Relaxed structures: Fm-3m AgBr(111) on P-421m AgYTe2(101)

4 cells of AgBr(111) on 1 of AgYTe2(101), with [11-2] along [010]; the film is strained by +4.7% and +1.4% in the plane and −5.0% along its normal. The learned potential PET-MAD placed the film on the substrate, for up to three pairs of terminations. DFT then relaxed up to 6 Å on each side of the interface, with the rest of the substrate held and the rest of the film rigid, and the same atoms of each slab alone.

The interface (40 Ag, 28 Br, 24 Te and 12 Y atoms), relaxed in r2SCAN+rVV10:
104
Lattice="7.1244 0 0 0 8.4987 0 0 0 60.48" pbc="T T F"
Te 1.293 3.073 7.835
Te 2.201 7.253 7.987
Ag 3.202 1.191 8.737
Y 0.123 0.557 9.084
Y 3.28 4.742 9.344
Ag 0.042 4.212 10.084
Te 5.642 6.606 10.106
Te 5.038 2.32 10.386
Te 1.464 0.536 11.761
Ag 3.607 7.089 12.049
Te 2.108 4.627 12.066
Y 0 6.608 12.811
Y 3.562 2.118 13.182
Ag 0 1.607 13.968
Te 5.682 4.106 14.014
Te 5.004 8.175 14.291
Te 1.442 6.524 15.586
Te 2.12 2.094 15.864
Ag 3.562 4.593 15.91
Y 0 4.082 16.695
Y 3.562 8.09 17.066
Te 5.682 1.58 17.898
Ag 0 7.579 17.852
Te 5.004 5.649 18.175
Te 1.442 3.997 19.47
Te 2.12 8.066 19.748
Ag 3.562 2.067 19.794
Y 0 1.556 20.58
Y 3.562 5.564 20.951
Ag 0 5.053 21.736
Te 5.682 7.552 21.782
Te 5.004 3.122 22.06
Te 1.442 1.471 23.355
Te 2.12 5.54 23.632
Ag 3.562 8.039 23.679
Y 0 7.528 24.464
Y 3.569 3.041 24.832
Ag 7.077 2.507 25.593
Te 5.696 5.033 25.686
Te 4.993 0.588 25.953
Te 1.461 7.452 27.219
Ag 3.507 5.458 27.433
Te 2.065 3.006 27.475
Y 0.029 5.039 28.415
Y 3.522 0.597 28.735
Ag 6.862 8.469 29.244
Te 5.689 2.521 29.584
Te 4.886 6.551 29.78
Br 1.423 5.083 30.852
Br 1.971 0.629 30.986
Ag 4.147 2.728 31.788
Ag 6.82 7.025 31.923
Ag 7.116 2.725 32.021
Ag 4.013 5.771 32.245
Br 6.041 0.528 33.615
Br 2.431 2.883 33.773
Br 6.017 4.719 33.803
Br 2.372 7.032 33.918
Ag 1.223 0.721 35.29
Ag 4.817 7.04 35.321
Ag 4.795 2.708 35.379
Ag 1.258 4.947 35.393
Br 3.646 0.679 36.931
Br 0.084 2.804 36.931
Br 3.646 4.929 36.931
Br 0.084 7.053 36.931
Ag 6.021 0.679 38.505
Ag 2.458 2.804 38.505
Ag 6.021 4.929 38.505
Ag 2.458 7.053 38.505
Br 1.271 0.679 40.079
Br 4.833 2.804 40.079
Br 1.271 4.929 40.079
Br 4.833 7.053 40.079
Ag 3.646 0.679 41.653
Ag 0.084 2.804 41.653
Ag 3.646 4.929 41.653
Ag 0.084 7.053 41.653
Br 6.021 0.679 43.227
Br 2.458 2.804 43.227
Br 6.021 4.929 43.227
Br 2.458 7.053 43.227
Ag 1.271 0.679 44.801
Ag 4.833 2.804 44.801
Ag 1.271 4.929 44.801
Ag 4.833 7.053 44.801
Br 3.646 0.679 46.375
Br 0.084 2.804 46.375
Br 3.646 4.929 46.375
Br 0.084 7.053 46.375
Ag 5.942 0.681 47.981
Ag 2.587 2.804 47.998
Ag 5.942 4.93 47.981
Ag 2.587 7.054 47.998
Br 1.294 0.685 49.307
Br 1.294 4.935 49.307
Br 4.978 2.811 49.881
Br 4.978 7.061 49.881
Ag 0.252 2.802 51.007
Ag 0.252 7.052 51.007
Ag 3.344 0.703 51.277
Ag 3.344 4.952 51.277
Br 2.267 2.833 52.628
Br 2.267 7.083 52.628

The strained slab of Fm-3m AgBr(111) alone (28 Ag and 28 Br atoms), relaxed in r2SCAN+rVV10:
56
Lattice="7.1244 0 0 0 8.4987 0 0 0 35.84" pbc="T T F"
Br 1.709 1.534 6.854
Br 1.724 5.782 6.855
Ag 0.737 3.659 8.199
Ag 0.731 7.897 8.191
Ag 3.467 0.78 8.634
Ag 3.443 5.029 8.681
Br 5.857 0.441 9.775
Br 5.858 4.679 9.787
Br 2.422 2.862 10.371
Br 2.416 7.132 10.373
Ag 4.938 6.877 11.61
Ag 1.084 0.726 11.659
Ag 4.927 2.653 11.653
Ag 1.11 4.975 11.652
Br 3.633 0.685 13.288
Br 0.071 2.81 13.288
Br 3.633 4.935 13.288
Br 0.071 7.059 13.288
Ag 6.008 0.685 14.862
Ag 2.446 2.81 14.862
Ag 6.008 4.935 14.862
Ag 2.446 7.059 14.862
Br 1.258 0.685 16.436
Br 4.82 2.81 16.436
Br 1.258 4.935 16.436
Br 4.82 7.059 16.436
Ag 3.633 0.685 18.01
Ag 0.071 2.81 18.01
Ag 3.633 4.935 18.01
Ag 0.071 7.059 18.01
Br 6.008 0.685 19.585
Br 2.446 2.81 19.585
Br 6.008 4.935 19.585
Br 2.446 7.059 19.585
Ag 1.258 0.685 21.159
Ag 4.82 2.81 21.159
Ag 1.258 4.935 21.159
Ag 4.82 7.059 21.159
Br 3.633 0.685 22.733
Br 0.071 2.81 22.733
Br 3.633 4.935 22.733
Br 0.071 7.059 22.733
Ag 5.929 0.687 24.338
Ag 5.929 4.936 24.338
Ag 2.574 2.811 24.355
Ag 2.574 7.06 24.355
Br 1.281 0.691 25.664
Br 1.281 4.941 25.664
Br 4.965 2.817 26.238
Br 4.965 7.067 26.238
Ag 0.239 2.808 27.364
Ag 0.239 7.058 27.364
Ag 3.331 0.709 27.634
Ag 3.331 4.958 27.634
Br 2.254 2.839 28.986
Br 2.254 7.089 28.986

The interface (40 Ag, 28 Br, 24 Te and 12 Y atoms), relaxed in r2SCAN+rVV10:
104
Lattice="7.1244 0 0 0 8.4987 0 0 0 57.6" pbc="T T F"
Te 1.293 3.073 6.816
Te 2.201 7.253 6.968
Ag 3.202 1.191 7.718
Y 0.123 0.557 8.065
Y 3.28 4.742 8.325
Ag 0.042 4.212 9.065
Te 5.642 6.606 9.088
Te 5.038 2.32 9.367
Te 1.464 0.536 10.743
Te 2.108 4.627 11.048
Ag 3.607 7.089 11.03
Y 0 6.608 11.792
Y 3.562 2.118 12.163
Ag 0 1.607 12.949
Te 5.682 4.106 12.995
Te 5.004 8.175 13.272
Te 1.442 6.524 14.567
Te 2.12 2.094 14.845
Ag 3.562 4.593 14.891
Y 0 4.082 15.677
Y 3.562 8.09 16.047
Ag 0 7.579 16.833
Te 5.682 1.58 16.879
Te 5.004 5.649 17.157
Te 1.442 3.997 18.452
Te 2.12 8.066 18.729
Ag 3.562 2.067 18.775
Y 0 1.556 19.561
Y 3.562 5.564 19.932
Ag 0 5.053 20.718
Te 5.682 7.552 20.764
Te 5.004 3.122 21.041
Te 1.442 1.471 22.336
Te 2.12 5.54 22.614
Ag 3.562 8.039 22.66
Y 0 7.528 23.445
Y 3.572 3.067 23.826
Ag 7.064 2.45 24.565
Te 5.773 5.004 24.651
Te 4.929 0.564 24.916
Te 1.557 7.391 26.19
Ag 3.659 5.377 26.446
Te 2.051 3.056 26.467
Ag 6.526 0.033 27.469
Y 7.093 5.058 27.469
Y 3.418 0.657 27.803
Te 5.63 2.551 28.313
Te 4.818 6.618 28.741
Ag 0.041 7.413 30.037
Br 1.599 5.179 30.097
Br 2.084 0.821 30.388
Ag 0.2 2.858 30.388
Br 5.598 0.472 31.78
Br 5.289 4.514 31.764
Ag 2.953 4.695 32.871
Ag 6.511 6.692 32.88
Ag 3.153 0.413 33.017
Ag 6.623 2.553 33.219
Br 0.811 4.734 34.415
Br 0.853 0.393 34.527
Br 4.192 2.522 34.741
Br 4.23 6.786 34.693
Ag 5.397 0.409 36.197
Ag 1.835 2.534 36.197
Ag 5.397 4.658 36.197
Ag 1.835 6.783 36.197
Br 3.022 0.409 37.771
Br 6.584 2.534 37.771
Br 3.022 4.658 37.771
Br 6.584 6.783 37.771
Ag 0.647 0.409 39.346
Ag 4.209 2.534 39.346
Ag 0.647 4.658 39.346
Ag 4.209 6.783 39.346
Br 5.397 0.409 40.919
Br 1.835 2.534 40.919
Br 5.397 4.658 40.919
Br 1.835 6.783 40.919
Ag 3.022 0.409 42.493
Ag 6.584 2.534 42.493
Ag 3.022 4.658 42.493
Ag 6.584 6.783 42.493
Br 0.647 0.409 44.068
Br 4.209 2.534 44.068
Br 0.647 4.658 44.068
Br 4.209 6.783 44.068
Ag 5.397 0.409 45.642
Ag 1.835 2.534 45.642
Ag 5.397 4.658 45.642
Ag 1.835 6.783 45.642
Br 3.008 0.417 47.179
Br 3.008 4.666 47.179
Br 6.588 2.545 47.273
Br 6.588 6.794 47.273
Ag 4.117 2.537 48.776
Ag 4.117 6.786 48.776
Ag 0.76 0.419 49.057
Ag 0.76 4.668 49.057
Br 1.881 2.546 50.49
Ag 6.417 2.542 50.532
Br 1.881 6.795 50.49
Ag 6.417 6.791 50.532
Br 4.883 0.418 50.716
Br 4.883 4.667 50.716

The strained slab of Fm-3m AgBr(111) alone (28 Ag and 28 Br atoms), relaxed in r2SCAN+rVV10:
56
Lattice="7.1244 0 0 0 8.4987 0 0 0 33.6" pbc="T T F"
Br 2.096 2.508 6.919
Br 5.16 0.082 6.95
Br 5.168 4.925 6.961
Br 1.701 6.76 7.47
Ag 4.899 2.5 7.891
Ag 0.303 0.929 7.988
Ag 0.305 4.069 8.008
Ag 6.475 6.756 8.849
Ag 3.062 0.292 8.863
Ag 3.066 4.744 8.864
Br 4.193 2.534 10.565
Br 4.294 6.781 10.561
Br 0.686 0.421 10.659
Br 0.685 4.638 10.663
Ag 5.411 0.405 12.172
Ag 1.849 2.53 12.172
Ag 5.411 4.655 12.172
Ag 1.849 6.779 12.172
Br 3.036 0.405 13.746
Br 6.598 2.53 13.746
Br 3.036 4.655 13.746
Br 6.598 6.779 13.746
Ag 0.661 0.405 15.32
Ag 4.224 2.53 15.32
Ag 0.661 4.655 15.32
Ag 4.224 6.779 15.32
Br 5.411 0.405 16.894
Br 1.849 2.53 16.894
Br 5.411 4.655 16.894
Br 1.849 6.779 16.894
Ag 3.036 0.405 18.468
Ag 6.598 2.53 18.468
Ag 3.036 4.655 18.468
Ag 6.598 6.779 18.468
Br 0.661 0.405 20.042
Br 4.224 2.53 20.042
Br 0.661 4.655 20.042
Br 4.224 6.779 20.042
Ag 5.411 0.405 21.616
Ag 1.849 2.53 21.616
Ag 5.411 4.655 21.616
Ag 1.849 6.779 21.616
Br 3.022 0.414 23.154
Br 6.602 2.541 23.248
Br 3.022 4.663 23.154
Br 6.602 6.791 23.248
Ag 4.131 2.533 24.75
Ag 4.131 6.783 24.75
Ag 0.774 0.416 25.031
Ag 0.774 4.665 25.031
Br 1.895 2.542 26.465
Ag 6.431 2.538 26.507
Br 1.895 6.792 26.465
Ag 6.431 6.787 26.507
Br 4.898 0.414 26.69
Br 4.898 4.664 26.69
